Relaxed structures from a DFT study of O on Si's site at the intrinsic stacking fault on (111) in Si (Fd-3m)

They can include metastable forms, forms that only their symmetry keeps from distorting, and reference structures, such as a clean host or a free molecule. Many lattices were held, and may come from another functional. Learned potentials proposed many of the starting structures, and made any amorphous part.

A periodic cell with the fault and a point defect at one site (1 O and 191 Si atoms), relaxed in r2SCAN:
192
Lattice="11.54 -6.6626 0 0 13.3252 0 0 0 25.1684" pbc="T T T"
Si 11.527 -6.656 2.34
Si 5.749 -3.32 2.326
Si 9.606 -3.323 2.343
Si 3.825 0.009 2.347
Si 7.68 0.005 2.336
Si 1.911 3.341 2.339
Si 9.601 3.335 2.339
Si 3.835 6.671 2.336
Si 7.68 6.667 2.343
Si 1.904 10.007 2.347
Si 11.528 0.021 2.355
Si 5.745 3.33 2.355
Si 7.669 -4.429 3.109
Si 11.531 -4.434 3.126
Si 1.903 -1.099 3.144
Si 5.751 -1.101 3.12
Si 9.604 -1.099 3.127
Si 7.676 2.224 3.125
Si 1.911 5.564 3.125
Si 5.754 5.557 3.127
Si 9.605 5.555 3.126
Si 3.828 8.894 3.12
Si 3.815 2.222 3.156
Si 11.522 2.246 3.155
Si 7.647 -4.415 5.458
Si 11.518 -4.428 5.484
Si 1.891 -1.091 5.508
Si 5.738 -1.092 5.475
Si 9.597 -1.091 5.483
Si 3.789 2.222 5.526
Si 7.664 2.229 5.48
Si 11.511 2.27 5.525
Si 1.902 5.574 5.48
Si 5.743 5.559 5.483
Si 9.594 5.565 5.483
Si 3.815 8.902 5.475
Si 9.57 -5.525 6.212
Si 3.82 -2.206 6.272
Si 7.663 -2.196 6.252
Si 11.523 -2.204 6.26
Si 5.736 1.124 6.271
Si 9.591 1.13 6.275
Si 7.67 4.449 6.26
Si 3.816 4.454 6.276
Si 11.512 4.501 6.35
Si 1.894 7.796 6.271
Si 5.733 7.787 6.252
Si 1.858 1.106 6.351
Si 9.513 -5.492 8.543
Si 3.816 -2.202 8.627
Si 7.652 -2.181 8.602
Si 11.525 -2.203 8.611
Si 5.725 1.126 8.625
Si 9.589 1.13 8.629
Si 7.671 4.447 8.611
Si 3.817 4.458 8.63
Si 1.887 7.805 8.624
Si 5.715 7.79 8.602
Si 1.814 1.101 8.744
Si 11.495 4.542 8.743
Si 5.746 -3.317 9.398
Si 9.576 -3.281 9.365
Si 3.802 0.014 9.43
Si 7.659 0.027 9.411
Si 11.516 0.015 9.405
Si 1.899 3.343 9.43
Si 5.746 3.345 9.405
Si 9.596 3.348 9.43
Si 3.806 6.68 9.411
Si 7.63 6.674 9.366
Si 1.89 10.027 9.429
Si 11.312 -6.532 9.589
O 10.859 7.05 11.2
Si 9.633 -3.317 11.729
Si 7.687 6.644 11.729
Si 5.805 -3.35 11.766
Si 3.88 -0.037 11.792
Si 7.734 0.008 11.778
Si 1.907 3.228 11.795
Si 5.79 3.308 11.774
Si 9.698 3.4 11.795
Si 3.856 6.627 11.778
Si 0.03 6.659 11.774
Si 1.973 9.986 11.791
Si 9.713 -5.608 12.254
Si 3.904 -2.252 12.583
Si 7.724 -2.228 12.563
Si 1.961 0.984 12.622
Si 5.802 1.092 12.578
Si 9.668 1.139 12.572
Si 0.024 4.426 12.555
Si 3.849 4.384 12.571
Si 7.721 4.431 12.555
Si 1.954 7.758 12.579
Si 5.79 7.755 12.562
Si 0.13 11.137 12.622
Si 9.74 -5.623 14.73
Si 7.741 -2.253 14.93
Si 5.814 1.086 14.943
Si 9.659 1.099 14.939
Si 0.029 4.424 14.924
Si 3.879 4.411 14.938
Si 7.724 4.426 14.924
Si 1.966 7.749 14.944
Si 5.822 7.748 14.929
Si 3.896 -2.248 14.95
Si 1.984 1.072 14.956
Si 0.065 11.073 14.957
Si 5.818 -3.358 15.727
Si 9.667 -3.411 15.651
Si 0.05 -0.027 15.732
Si 3.9 -0.031 15.745
Si 7.74 -0.027 15.723
Si 1.948 3.309 15.722
Si 5.807 3.309 15.726
Si 9.65 3.322 15.722
Si 0.038 6.643 15.726
Si 3.894 6.637 15.723
Si 7.788 6.661 15.65
Si 1.978 9.965 15.746
Si 9.648 -3.374 18.028
Si 7.746 6.656 18.028
Si 5.804 -3.351 18.082
Si 0.021 -0.012 18.086
Si 3.879 -0.021 18.094
Si 7.724 -0.02 18.078
Si 1.946 3.313 18.078
Si 5.8 3.315 18.078
Si 9.643 3.321 18.078
Si 0.028 6.644 18.078
Si 3.879 6.645 18.077
Si 1.957 9.976 18.094
Si 9.646 -1.147 18.839
Si 5.816 5.545 18.838
Si 7.729 -4.463 18.852
Si 1.946 -1.124 18.867
Si 5.802 -1.13 18.872
Si 0.022 2.207 18.867
Si 3.873 2.208 18.863
Si 7.722 2.204 18.864
Si 1.952 5.536 18.864
Si 9.64 5.54 18.867
Si 0.024 8.868 18.863
Si 3.88 8.865 18.872
Si 7.713 -4.454 21.213
Si 1.935 -1.118 21.222
Si 5.787 -1.123 21.227
Si 9.633 -1.131 21.204
Si 0.012 2.215 21.225
Si 3.861 2.213 21.22
Si 7.708 2.21 21.222
Si 1.939 5.543 21.222
Si 5.795 5.546 21.203
Si 9.627 5.543 21.224
Si 0.013 8.873 21.22
Si 3.865 8.873 21.227
Si 9.63 -5.561 22.012
Si 3.857 -2.228 22.008
Si 7.711 -2.234 22.004
Si 1.935 1.105 22.007
Si 5.782 1.101 22.009
Si 9.63 1.093 21.998
Si 0.014 4.436 22.012
Si 3.868 4.437 21.998
Si 7.705 4.431 22.012
Si 1.936 7.766 22.009
Si 5.789 7.763 22.004
Si 0.01 11.095 22.007
Si 9.617 -5.554 24.369
Si 7.697 -2.225 24.362
Si 1.923 1.111 24.364
Si 5.768 1.107 24.367
Si 9.617 1.105 24.358
Si 0.002 4.446 24.371
Si 3.851 4.442 24.358
Si 7.689 4.436 24.371
Si 11.538 4.44 24.363
Si 1.924 7.774 24.367
Si 5.774 7.77 24.362
Si 3.842 11.106 24.365
Si 5.767 -3.33 25.141
Si 7.692 -0.003 25.148
Si 1.926 3.334 25.149
Si 9.615 3.326 25.149
Si 3.848 6.663 25.148
Si 9.618 -3.331 25.155
Si 0 -0.001 25.151
Si 3.841 0.001 25.156
Si 5.762 3.327 25.161
Si -0.001 6.67 25.161
Si 7.693 6.66 25.155
Si 1.918 9.996 25.156

A periodic cell with the fault and a point defect at one site (1 O and 191 Si atoms), relaxed in r2SCAN:
192
Lattice="11.54 -6.6626 0 0 13.3252 0 0 0 25.1684" pbc="T T T"
Si 5.745 3.316 0.001
Si 9.602 -3.352 2.349
Si 7.671 -0.019 2.337
Si 11.517 -0.016 2.334
Si 9.585 3.305 2.316
Si 7.656 6.648 2.316
Si 11.517 6.649 2.334
Si 3.819 6.652 2.337
Si 1.898 9.991 2.349
Si 5.745 9.982 2.333
Si 3.822 -0.011 2.352
Si 1.901 3.315 2.351
Si 5.725 3.305 2.368
Si 11.526 -4.465 3.144
Si 5.747 -1.126 3.129
Si 9.595 -1.129 3.125
Si 7.663 2.2 3.121
Si 11.511 2.206 3.112
Si 1.899 5.541 3.13
Si 5.738 5.536 3.121
Si 9.578 5.529 3.072
Si 3.821 8.874 3.124
Si 7.666 8.865 3.112
Si 1.896 12.214 3.144
Si 3.795 2.191 3.188
Si 9.564 5.522 5.409
Si 11.514 -4.478 5.508
Si 5.741 -1.133 5.488
Si 9.59 -1.139 5.48
Si 7.65 2.196 5.476
Si 11.498 2.19 5.466
Si 1.889 5.538 5.488
Si 5.727 5.528 5.476
Si 3.808 8.875 5.48
Si 7.646 8.862 5.466
Si 1.879 12.21 5.508
Si 3.76 2.171 5.575
Si 7.653 4.418 6.249
Si 11.479 4.42 6.208
Si 9.567 7.732 6.208
Si 7.669 -2.252 6.267
Si 11.514 -2.248 6.273
Si 5.729 1.084 6.28
Si 9.578 1.083 6.257
Si 3.804 4.42 6.28
Si 1.884 7.767 6.267
Si 5.727 7.753 6.257
Si 3.811 11.096 6.272
Si 1.818 1.049 6.456
Si 11.274 4.622 8.533
Si 9.639 7.453 8.532
Si 7.733 -2.339 8.618
Si 11.525 -2.257 8.625
Si 5.759 1.07 8.63
Si 9.592 1.08 8.607
Si 7.617 4.398 8.604
Si 3.806 4.453 8.63
Si 5.73 7.767 8.607
Si 1.841 7.867 8.619
Si 3.808 11.11 8.625
O 10.767 6.217 8.789
Si 1.841 1.063 8.897
Si 9.691 -3.542 9.379
Si 7.702 -0.075 9.404
Si 11.516 -0.015 9.402
Si 5.719 3.302 9.41
Si 9.54 3.301 9.394
Si 7.628 6.612 9.394
Si 3.785 6.707 9.404
Si 5.744 9.981 9.402
Si 1.777 10.164 9.38
Si 3.841 -0.015 9.459
Si 1.907 3.334 9.46
Si 0.222 0.127 11.58
Si 9.656 -3.333 11.744
Si 1.941 10.027 11.744
Si 5.8 -3.309 11.771
Si 3.92 0.014 11.816
Si 7.752 0.017 11.771
Si 5.795 3.346 11.779
Si 1.972 3.387 11.817
Si 9.657 3.376 11.756
Si 0.034 6.677 11.771
Si 3.891 6.705 11.772
Si 7.752 6.674 11.757
Si 9.743 -5.564 12.46
Si 7.737 -2.21 12.548
Si 1.955 7.804 12.549
Si 0.054 11.218 12.46
Si 3.872 -2.212 12.57
Si 5.837 1.126 12.578
Si 9.67 1.149 12.56
Si 2.022 1.167 12.61
Si 0.02 4.459 12.571
Si 3.894 4.491 12.578
Si 7.724 4.459 12.556
Si 5.83 7.8 12.559
Si 9.675 -5.553 14.868
Si 3.872 -2.213 14.94
Si 7.725 -2.212 14.923
Si 5.807 1.123 14.945
Si 9.648 1.131 14.931
Si 0.02 4.458 14.94
Si 3.876 4.466 14.946
Si 7.716 4.454 14.927
Si 1.947 7.795 14.924
Si 5.804 7.788 14.931
Si 0.029 11.154 14.869
Si 1.964 1.133 14.971
Si 5.8 -3.318 15.721
Si 9.643 -3.338 15.701
Si 0.033 0.018 15.721
Si 3.884 0.008 15.734
Si 7.729 0.009 15.723
Si 5.796 3.346 15.728
Si 1.95 3.358 15.734
Si 9.655 3.361 15.696
Si 0.027 6.68 15.722
Si 3.873 6.687 15.723
Si 7.739 6.68 15.695
Si 1.932 10.018 15.701
Si 5.788 -3.322 18.076
Si 9.632 -3.334 18.062
Si 0.015 0.008 18.077
Si 3.868 0.006 18.086
Si 7.714 0.005 18.077
Si 1.94 3.346 18.086
Si 5.787 3.34 18.079
Si 9.64 3.346 18.06
Si 0.017 6.672 18.077
Si 3.862 6.677 18.077
Si 7.719 6.674 18.059
Si 1.929 10.008 18.062
Si 7.709 -4.437 18.858
Si 1.937 -1.102 18.861
Si 5.79 -1.105 18.869
Si 9.635 -1.112 18.854
Si 0.015 2.228 18.861
Si 3.862 2.229 18.865
Si 7.715 2.23 18.852
Si 1.939 5.566 18.869
Si 5.79 5.564 18.852
Si 9.631 5.56 18.863
Si 0.013 8.893 18.859
Si 3.855 8.899 18.854
Si 7.696 -4.442 21.216
Si 1.925 -1.109 21.219
Si 5.776 -1.111 21.225
Si 9.622 -1.117 21.213
Si 0.002 2.221 21.219
Si 3.85 2.222 21.221
Si 7.698 2.221 21.212
Si 1.927 5.557 21.225
Si 5.773 5.555 21.211
Si 9.616 5.551 21.222
Si 0.001 8.885 21.217
Si 3.844 8.89 21.212
Si 9.617 -5.553 22.005
Si 3.847 -2.218 22.008
Si 7.698 -2.224 22.008
Si 1.925 1.111 22.006
Si 5.773 1.112 22.006
Si 9.618 1.105 21.997
Si 0.003 4.439 22.009
Si 3.85 4.443 22.006
Si 7.688 4.439 22.007
Si 1.924 7.778 22.008
Si 5.766 7.776 21.996
Si 0 11.104 22.006
Si 7.687 -2.232 24.366
Si 11.532 -2.232 24.367
Si 1.914 1.105 24.364
Si 5.759 1.103 24.365
Si 9.605 1.096 24.352
Si 3.835 4.435 24.365
Si 7.671 4.428 24.366
Si 11.527 4.435 24.362
Si 1.911 7.772 24.366
Si 5.753 7.769 24.352
Si 9.605 7.765 24.361
Si 3.834 11.102 24.366
Si 7.682 -0.011 25.148
Si 11.528 -0.009 25.146
Si 9.6 3.316 25.134
Si 3.832 6.657 25.148
Si 7.672 6.655 25.133
Si 11.529 6.656 25.146
Si 5.756 9.987 25.146
Si 9.609 -3.343 25.157
Si 3.834 -0.004 25.158
Si 1.914 3.322 25.158
Si 1.909 9.993 25.157

A periodic cell with the fault and a point defect at one site (1 O and 191 Si atoms), relaxed in r2SCAN:
192
Lattice="11.54 -6.6626 0 0 13.3252 0 0 0 25.1684" pbc="T T T"
Si 9.653 -3.354 0.027
Si 5.802 -3.35 2.335
Si 3.873 -0.017 2.325
Si 7.725 -0.02 2.335
Si 5.802 3.314 2.333
Si 9.649 3.326 2.33
Si 3.867 6.637 2.33
Si 7.713 6.648 2.344
Si 0.022 6.652 2.344
Si 1.953 9.974 2.332
Si 9.684 -3.371 2.403
Si 0.028 -0.009 2.353
Si 1.944 3.31 2.353
Si 7.725 -4.459 3.135
Si 1.952 -1.128 3.106
Si 5.796 -1.126 3.111
Si 9.647 -1.131 3.135
Si 3.876 2.203 3.106
Si 7.733 2.207 3.107
Si 1.943 5.535 3.128
Si 5.788 5.531 3.128
Si 9.641 5.543 3.127
Si 0.027 8.877 3.128
Si 3.877 8.855 3.107
Si 0.082 2.173 3.245
Si 7.735 -4.46 5.489
Si 5.795 -1.125 5.463
Si 9.653 -1.14 5.489
Si 3.916 2.207 5.455
Si 7.76 2.211 5.456
Si 1.939 5.529 5.484
Si 5.788 5.522 5.488
Si 9.644 5.55 5.484
Si 3.888 8.83 5.456
Si 0.034 8.882 5.488
Si 1.97 12.161 5.456
Si 0.154 2.132 5.66
Si 5.844 1.109 6.223
Si 3.884 11.04 6.223
Si 9.664 -5.561 6.29
Si 7.712 -2.233 6.255
Si 9.663 1.092 6.264
Si 0.031 4.405 6.291
Si 3.855 4.412 6.272
Si 7.723 4.428 6.257
Si 5.807 7.741 6.264
Si 1.949 7.754 6.257
Si 0.029 11.112 6.271
Si 2.173 0.966 6.417
O 2.644 0.694 8.016
Si 9.589 -5.524 8.636
Si 7.664 -2.204 8.605
Si 11.501 -2.211 8.637
Si 5.795 1.13 8.57
Si 9.624 1.154 8.616
Si 3.744 4.338 8.625
Si 7.679 4.459 8.609
Si 5.733 7.747 8.615
Si 1.902 7.776 8.609
Si 3.841 11.073 8.57
Si 0.039 11.245 8.625
Si 3.778 0.039 9.084
Si 9.566 -3.302 9.408
Si 7.69 0.019 9.397
Si 11.521 0.017 9.417
Si 5.743 3.339 9.386
Si 9.635 3.405 9.397
Si 3.793 6.611 9.398
Si 7.668 6.671 9.415
Si 1.903 10.013 9.386
Si 5.748 9.986 9.397
Si 0.004 0.178 9.457
Si 1.771 3.239 9.458
Si 3.73 0.068 11.565
Si 11.487 -6.619 11.789
Si 5.728 -3.304 11.763
Si 9.573 -3.305 11.778
Si 7.65 0.024 11.763
Si 11.502 0.025 11.781
Si 5.743 3.346 11.755
Si 1.86 3.355 11.79
Si 9.592 3.365 11.765
Si 3.806 6.669 11.766
Si 7.653 6.683 11.78
Si 1.898 10.011 11.755
Si 3.803 -2.144 12.486
Si 5.682 1.111 12.486
Si 9.568 -5.521 12.582
Si 7.652 -2.197 12.56
Si 11.489 -2.194 12.582
Si 1.881 1.135 12.578
Si 9.575 1.14 12.559
Si 3.815 4.447 12.555
Si 7.661 4.46 12.563
Si 11.52 4.467 12.555
Si 1.892 7.792 12.563
Si 5.724 7.794 12.559
Si 9.592 -5.535 14.949
Si 3.823 -2.186 14.882
Si 7.67 -2.207 14.931
Si 11.513 -2.208 14.95
Si 1.912 1.117 14.944
Si 5.728 1.114 14.882
Si 9.592 1.126 14.932
Si 3.825 4.45 14.929
Si 7.67 4.452 14.934
Si 11.522 4.457 14.929
Si 1.903 7.788 14.934
Si 5.745 7.787 14.932
Si 11.521 -6.65 15.726
Si 5.738 -3.31 15.703
Si 9.591 -3.316 15.736
Si 3.832 0.009 15.727
Si 7.66 0.018 15.704
Si 11.519 0.017 15.726
Si 1.903 3.342 15.726
Si 5.747 3.329 15.706
Si 9.598 3.346 15.722
Si 3.826 6.672 15.721
Si 7.669 6.673 15.726
Si 1.914 10.015 15.707
Si 11.531 -6.657 18.081
Si 5.755 -3.323 18.065
Si 9.603 -3.324 18.086
Si 3.843 0.002 18.082
Si 7.678 0.009 18.065
Si 11.53 0.008 18.081
Si 1.914 3.336 18.081
Si 5.76 3.329 18.066
Si 9.609 3.339 18.077
Si 3.836 6.665 18.077
Si 7.681 6.667 18.081
Si 1.92 10.003 18.067
Si 11.531 -4.436 18.866
Si 1.918 -1.106 18.863
Si 5.767 -1.109 18.869
Si 9.604 -1.101 18.861
Si 3.84 2.223 18.863
Si 7.686 2.225 18.859
Si 11.537 2.231 18.859
Si 5.76 5.55 18.859
Si 1.914 5.556 18.866
Si 9.609 5.559 18.866
Si 3.839 8.887 18.859
Si 7.679 8.89 18.861
Si 1.929 -1.112 21.22
Si 5.781 -1.118 21.228
Si 9.618 -1.11 21.22
Si 0.001 2.219 21.223
Si 3.851 2.216 21.22
Si 7.697 2.219 21.217
Si 1.924 5.548 21.223
Si 5.77 5.545 21.218
Si 9.62 5.553 21.223
Si 0.005 8.885 21.218
Si 3.849 8.88 21.217
Si 7.693 8.881 21.22
Si 9.619 -5.552 22.012
Si 3.854 -2.226 22.005
Si 7.707 -2.229 22.022
Si 1.927 1.108 22.007
Si 5.777 1.106 22.006
Si 9.623 1.11 22.004
Si 0.001 4.439 22.012
Si 3.848 4.434 22.009
Si 7.698 4.439 22.005
Si 1.927 7.77 22.005
Si 5.773 7.766 22.004
Si 0.007 11.105 22.009
Si 9.631 -5.56 24.372
Si 3.866 -2.233 24.361
Si 7.726 -2.241 24.385
Si 1.937 1.102 24.363
Si 5.789 1.098 24.361
Si 9.634 1.103 24.362
Si 0.013 4.431 24.372
Si 3.858 4.425 24.366
Si 7.709 4.434 24.361
Si 1.937 7.762 24.362
Si 5.783 7.76 24.362
Si 0.019 11.101 24.366
Si 3.864 -0.011 25.14
Si 7.715 -0.013 25.149
Si 5.789 3.32 25.146
Si 9.637 3.326 25.144
Si 3.861 6.646 25.144
Si 1.942 9.982 25.146
Si 5.791 9.98 25.149
Si 0.017 -0.004 25.16
Si 1.934 3.318 25.16
Si 0.015 6.654 25.154
Si 7.707 6.652 25.154

A periodic cell with the fault and a point defect at one site (1 O and 191 Si atoms), relaxed in r2SCAN:
192
Lattice="11.54 -6.6626 0 0 13.3252 0 0 0 25.1684" pbc="T T T"
Si 9.626 -3.354 0.018
Si 1.917 3.308 0.018
Si 0.007 13.169 0.256
O 0.016 12.62 2.066
Si 5.776 -3.319 2.333
Si 3.716 0.015 2.318
Si 7.657 0.024 2.335
Si 5.766 3.345 2.333
Si 9.645 3.333 2.311
Si 0.001 6.646 2.337
Si 3.887 6.683 2.335
Si 7.829 6.678 2.319
Si 1.901 9.988 2.309
Si 9.651 -3.315 2.367
Si 1.887 3.342 2.367
Si 9.879 5.591 2.961
Si 1.669 12.245 2.955
Si 11.536 -4.473 3.117
Si 7.717 -4.422 3.109
Si 5.695 -1.089 3.109
Si 9.592 -1.095 3.123
Si 3.824 2.24 3.109
Si 7.695 2.254 3.112
Si 1.95 5.566 3.123
Si 5.849 5.574 3.11
Si 0.001 8.861 3.107
Si 3.849 8.912 3.113
Si 1.834 -1.048 5.355
Si 0 2.281 5.445
Si 9.706 5.616 5.36
Si 7.7 -4.426 5.464
Si 5.757 -1.082 5.458
Si 9.61 -1.084 5.474
Si 3.84 2.237 5.463
Si 7.7 2.255 5.462
Si 1.931 5.578 5.473
Si 5.784 5.581 5.459
Si 0.001 8.898 5.464
Si 3.841 8.917 5.463
Si 9.642 -5.518 6.236
Si 3.795 -2.164 6.178
Si 7.684 -2.202 6.245
Si 1.899 1.144 6.234
Si 5.771 1.141 6.247
Si 3.857 4.461 6.245
Si 7.745 4.499 6.18
Si 5.77 7.803 6.247
Si 9.615 1.135 6.256
Si 0 4.481 6.261
Si 1.927 7.798 6.256
Si 0.001 11.12 6.252
Si 9.62 -5.537 8.594
Si 3.819 -2.184 8.558
Si 7.687 -2.203 8.6
Si 1.919 1.126 8.592
Si 5.772 1.132 8.601
Si 9.616 1.132 8.61
Si 0 4.47 8.612
Si 3.852 4.46 8.599
Si 7.72 4.479 8.56
Si 1.923 7.794 8.61
Si 5.767 7.795 8.601
Si 0 11.125 8.607
Si 5.749 -3.302 9.368
Si 9.615 -3.315 9.388
Si 0 0.019 9.396
Si 3.843 0.023 9.387
Si 7.693 0.017 9.394
Si 1.924 3.348 9.387
Si 5.79 3.36 9.368
Si 9.616 3.354 9.394
Si 0 6.686 9.405
Si 3.847 6.68 9.394
Si 7.696 6.686 9.388
Si 1.923 10.017 9.393
Si 5.761 -3.318 11.752
Si 9.616 -3.324 11.764
Si 0 0.009 11.77
Si 3.846 0.008 11.764
Si 7.693 0.008 11.769
Si 1.924 3.338 11.764
Si 5.778 3.344 11.752
Si 9.614 3.344 11.77
Si -0.001 6.675 11.777
Si 3.846 6.67 11.769
Si 7.693 6.671 11.764
Si 1.925 10.006 11.769
Si 9.615 -5.545 12.562
Si 3.847 -2.211 12.568
Si 7.689 -2.217 12.556
Si 1.924 1.118 12.562
Si 5.769 1.122 12.555
Si 9.614 1.121 12.565
Si 0 4.449 12.563
Si 3.85 4.446 12.556
Si 7.692 4.452 12.568
Si 1.924 7.784 12.565
Si 5.769 7.785 12.555
Si -0.001 11.112 12.564
Si 3.851 -2.224 14.946
Si 7.693 -2.225 14.934
Si 1.923 1.107 14.937
Si 5.768 1.111 14.933
Si 9.615 1.111 14.94
Si 0 4.438 14.94
Si 3.846 4.438 14.934
Si 7.688 4.439 14.946
Si 1.924 7.774 14.94
Si 5.771 7.773 14.933
Si 9.616 7.77 14.937
Si 0 11.103 14.94
Si 9.616 -3.337 15.731
Si 3.847 -0.001 15.732
Si 7.692 -0.003 15.724
Si 1.924 3.326 15.731
Si 5.763 3.325 15.739
Si 9.616 3.331 15.734
Si 0 6.661 15.729
Si 3.848 6.659 15.724
Si 7.692 6.661 15.732
Si 1.924 9.994 15.734
Si 5.777 9.988 15.739
Si 0 13.323 15.73
Si 9.619 -3.347 18.09
Si 3.847 -0.012 18.09
Si 7.693 -0.012 18.081
Si 1.921 3.315 18.09
Si 5.757 3.313 18.1
Si 9.616 3.324 18.092
Si 0 6.653 18.086
Si 3.847 6.651 18.081
Si 7.694 6.651 18.091
Si 1.924 9.986 18.091
Si 5.783 9.976 18.1
Si 0 13.315 18.087
Si 5.772 -1.125 18.873
Si 9.617 -1.124 18.868
Si 0 2.204 18.885
Si 3.831 2.199 18.903
Si 7.691 2.208 18.87
Si 1.924 5.538 18.867
Si 5.768 5.538 18.873
Si 9.618 5.546 18.88
Si 0 8.875 18.878
Si 3.85 8.871 18.87
Si 7.71 8.861 18.903
Si 1.922 12.208 18.88
Si 5.775 -1.134 21.23
Si 9.619 -1.135 21.223
Si 0.001 2.195 21.249
Si 7.69 2.201 21.226
Si 1.923 5.527 21.223
Si 5.767 5.528 21.23
Si 9.621 5.536 21.242
Si 0.001 8.863 21.237
Si 3.852 8.863 21.226
Si 1.921 12.198 21.241
Si 3.819 2.183 21.274
Si 7.724 8.845 21.275
Si 7.7 -2.245 22.021
Si 5.768 1.087 22.015
Si 9.614 1.084 22.006
Si 0.001 4.42 22.018
Si 3.843 4.417 22.021
Si 7.694 4.422 22.012
Si 1.929 7.746 22.006
Si 5.775 7.75 22.016
Si 0.001 11.09 22.023
Si 3.848 11.084 22.011
Si 1.883 1.068 22.097
Si 9.661 7.73 22.099
Si 7.702 -2.255 24.375
Si 5.775 1.09 24.367
Si 9.613 1.067 24.358
Si 0.002 4.412 24.373
Si 3.841 4.407 24.375
Si 7.699 4.42 24.365
Si 1.931 7.728 24.357
Si 5.77 7.752 24.368
Si 0.003 11.056 24.384
Si 3.845 11.083 24.365
Si 1.868 1.051 24.497
Si 9.68 7.713 24.5
Si 3.85 -0.018 25.147
Si 5.775 3.313 25.149
Si 9.615 3.283 25.133
Si 7.696 6.645 25.148
Si 1.93 9.943 25.132
Si 5.769 9.975 25.149
Si 7.69 -0.03 25.153
Si 0.002 6.635 25.15
Si 3.855 6.632 25.153
